Relaxed surfaces of ScSnAu (F-43m)

Miller indices refer to the conventional cell with roughly a = 6.4 Å. A slab's termination, or an adsorbate's site, needn't be the most stable one. Unless it was free, the lattice is the bulk crystal's, which may come from another functional.

A (100) slab (10 Au, 10 Sc and 10 Sn atoms), relaxed in r2SCAN:
30
Lattice="6.4639 0 0 0 6.4639 0 0 0 31.0597" pbc="T T F"
Au 1.616 4.848 7.924
Sn 3.356 0.124 8.958
Sn 6.34 3.108 8.958
Sc 6.329 0.135 9.142
Sc 3.367 3.097 9.142
Au 1.616 1.616 10.708
Au 4.848 4.848 10.708
Sc 3.232 0 12.283
Sn 6.463 0.001 12.31
Sc 0 3.232 12.283
Sn 3.233 3.231 12.31
Au 4.848 1.616 13.915
Au 1.616 4.848 13.911
Sc 0.002 0 15.53
Sn 3.233 0 15.53
Sc 3.23 3.232 15.53
Sn 6.462 3.232 15.53
Au 1.616 1.616 17.148
Au 4.848 4.848 17.145
Sn 3.233 3.233 18.75
Sn 6.463 6.463 18.75
Sc 3.232 0 18.776
Sc 0 3.232 18.776
Au 4.848 1.616 20.351
Au 1.616 4.848 20.351
Sc 3.367 3.367 21.917
Sc 6.329 6.329 21.917
Sn 6.34 3.356 22.101
Sn 3.356 6.34 22.101
Au 1.616 1.616 23.136

A (100) slab (5 Au, 5 Sc and 5 Sn atoms), relaxed in r2SCAN with the first 6 atoms held:
15
Lattice="4.5707 0 0 0 4.5707 0 0 0 29.4437" pbc="T T F"
Sc 0 0 12.298
Sn 2.285 2.285 12.298
Au 0 2.285 13.914
Sn 0 0 15.53
Sc 2.285 2.285 15.53
Au 2.285 0 17.146
Au 0 2.285 7.611
Sn 0 0 8.981
Sc 2.285 2.285 9.137
Au 2.285 0 10.692
Sc 0 0 18.78
Sn 2.285 2.285 18.754
Au 0 2.285 20.35
Sc 2.285 2.285 21.959
Sn 0 0 22.084

A (111) slab (4 Au, 4 Sc and 4 Sn atoms), relaxed in r2SCAN with the first 6 atoms held:
12
Lattice="4.5707 0 0 -2.2853 3.9583 0 0 0 27.9617" pbc="T T F"
Sn 2.285 1.319 11.182
Au 0 0 12.115
Sc 0 2.639 13.048
Sn 0 0 14.914
Au 0 2.639 15.847
Sc 2.285 1.319 16.78
Sn 0 2.639 7.7
Au 2.285 1.319 8.381
Sc 0 0 9.275
Sn 0 2.639 18.644
Au 2.285 1.319 19.677
Sc 0 0 20.331

A (110) slab (7 Au, 7 Sc and 7 Sn atoms), relaxed in r2SCAN:
21
Lattice="4.5707 0 0 0 6.4639 0 0 0 28.612" pbc="T T F"
Sn 0 3.376 7.206
Sc 0 0.034 7.546
Au 2.285 1.702 7.557
Sc 2.285 3.212 9.734
Au 0 4.816 9.743
Sn 2.285 6.414 9.721
Au 2.285 1.575 12.021
Sn 0 3.2 12.022
Sc 0 6.435 12.018
Sc 2.285 3.191 14.306
Au 0 4.815 14.306
Sn 2.285 6.42 14.306
Au 2.285 1.575 16.591
Sn 0 3.2 16.59
Sc 0 6.435 16.594
Sc 2.285 3.212 18.878
Au 0 4.816 18.869
Sn 2.285 6.414 18.891
Sc 0 0.034 21.066
Au 2.285 1.702 21.055
Sn 0 3.376 21.406

A (331) slab (10 Au, 10 Sc and 10 Sn atoms), relaxed in r2SCAN with the first 12 atoms held:
30
Lattice="4.5707 0 0 2.2853 9.9615 0 0 0 28.9877" pbc="T T F"
Sn 4.571 4.194 11.899
Au 2.285 2.621 12.269
Sc 4.571 1.049 12.64
Sn 2.285 7.864 13.382
Au 4.571 6.291 13.752
Sc 2.285 4.719 14.123
Sn 2.285 1.573 14.865
Au 0 0 15.235
Sc 4.571 8.389 15.606
Sn 4.571 5.243 16.348
Au 2.285 3.67 16.718
Sc 4.571 2.097 17.089
Sn 4.571 2.949 7.671
Au 2.285 1.539 7.991
Sc 2.285 9.828 8.259
Sn 2.285 6.885 8.695
Au 4.571 5.279 9.237
Sc 2.285 3.81 9.652
Sn 2.285 0.469 10.485
Au 2.285 8.866 10.812
Sc 4.571 7.291 11.107
Sn 2.285 8.946 17.865
Au 4.571 7.362 18.19
Sc 2.285 5.81 18.51
Sn 2.285 2.553 19.296
Au 4.571 0.984 19.819
Sc 4.571 9.397 20.129
Au 2.285 4.886 20.98
Sn 4.571 6.513 20.993
Sc 4.571 3.386 21.107
